Relaxed surfaces of HfTi2Sc5N8 (C2/m)

Miller indices refer to the conventional cell with roughly a = 10.8 Å, b = 6.3 Å, c = 6.3 Å, beta = 125.3°. A slab's termination, or an adsorbate's site, needn't be the most stable one. Unless it was free, the lattice is the bulk crystal's, which may come from another functional.

A (11-1) slab (3 Hf, 24 N, 15 Sc and 6 Ti atoms), relaxed in r2SCAN with the first 16 atoms held:
48
Lattice="6.2555 0 0 -0.0015 6.27 0 0 0 26.1545" pbc="T T F"
N 4.709 4.683 11.929
Sc 0 0.015 11.967
Sc 3.127 0.015 11.967
N 1.544 1.617 12.004
N 4.711 1.624 11.967
Ti -0.001 3.15 11.967
Hf 3.127 3.15 11.967
N 1.542 4.676 11.967
N 0.03 3.126 14.137
N 0.03 0.053 14.196
N 3.096 0.054 14.226
Ti 1.563 1.59 14.181
Sc 4.691 1.59 14.181
N 3.096 3.127 14.166
Sc 1.562 4.725 14.181
Sc 4.69 4.725 14.181
N 1.587 1.509 7.535
N 4.665 1.505 7.524
N 1.591 4.757 7.525
Hf 0.002 0 7.611
Sc 3.127 3.135 7.57
Sc 6.245 3.144 7.6
N 4.662 4.752 7.567
Ti 3.14 6.253 7.741
N 3.158 3.17 9.736
N 6.228 6.248 9.689
N 3.15 6.252 9.7
Sc 1.555 1.601 9.781
Sc 4.696 1.591 9.767
N 6.226 3.169 9.761
Sc 1.556 4.694 9.768
Ti 4.698 4.67 9.775
Hf 0.013 0.042 16.391
Ti 3.11 0.048 16.385
N 1.582 1.568 16.394
N 4.668 1.557 16.422
Sc 0.012 3.153 16.375
Sc 3.115 3.152 16.379
N 1.581 4.776 16.421
N 4.671 4.759 16.442
Ti 4.66 4.73 18.414
N 3.165 6.262 18.549
Sc 1.578 1.606 18.557
Sc 4.687 1.612 18.596
N 3.174 3.224 18.611
N 6.204 3.218 18.602
Sc 1.562 4.733 18.596
N 6.211 6.268 18.586

A (100) slab (3 Hf, 24 N, 15 Sc and 6 Ti atoms), relaxed in r2SCAN with the first 16 atoms held:
48
Lattice="6.2558 0 0 0 6.2712 0 0 0 26.1235" pbc="T T F"
N 1.575 1.564 11.928
N 4.681 1.564 11.928
Sc 0 3.121 11.971
Hf 3.128 3.121 11.971
N 1.575 4.678 12.015
N 4.681 4.678 12.015
Sc 0 6.257 11.971
Sc 3.128 6.257 11.971
Sc 1.564 1.546 14.185
Sc 4.692 1.546 14.185
N 0 3.177 14.185
N 3.128 3.167 14.175
Ti 1.564 4.682 14.185
Ti 4.692 4.682 14.185
N 0 6.196 14.196
N 3.128 6.186 14.185
N 1.544 4.726 7.533
N 4.712 4.726 7.533
Hf 0 0.006 7.649
Sc 3.128 0.005 7.599
N 1.55 1.555 7.584
N 4.706 1.555 7.584
Sc 0 3.132 7.601
Sc 3.128 3.126 7.603
N 0 0.041 9.716
N 3.128 0.057 9.737
N 0 3.07 9.738
N 3.128 3.079 9.743
Ti 1.582 1.574 9.779
Ti 4.674 1.574 9.779
Sc 1.571 4.687 9.78
Sc 4.684 4.687 9.78
Sc 0 3.124 16.386
Sc 3.128 3.135 16.374
N 1.554 4.683 16.404
N 4.701 4.683 16.404
Hf 0 6.211 16.386
Sc 3.128 6.22 16.383
N 1.557 1.531 16.464
N 4.699 1.531 16.464
Ti 1.58 1.542 18.448
Ti 4.676 1.542 18.448
N 0 0.041 18.599
N 3.128 0.056 18.621
N 0 3.02 18.622
N 3.128 3.017 18.616
Sc 1.568 4.662 18.595
Sc 4.688 4.662 18.595
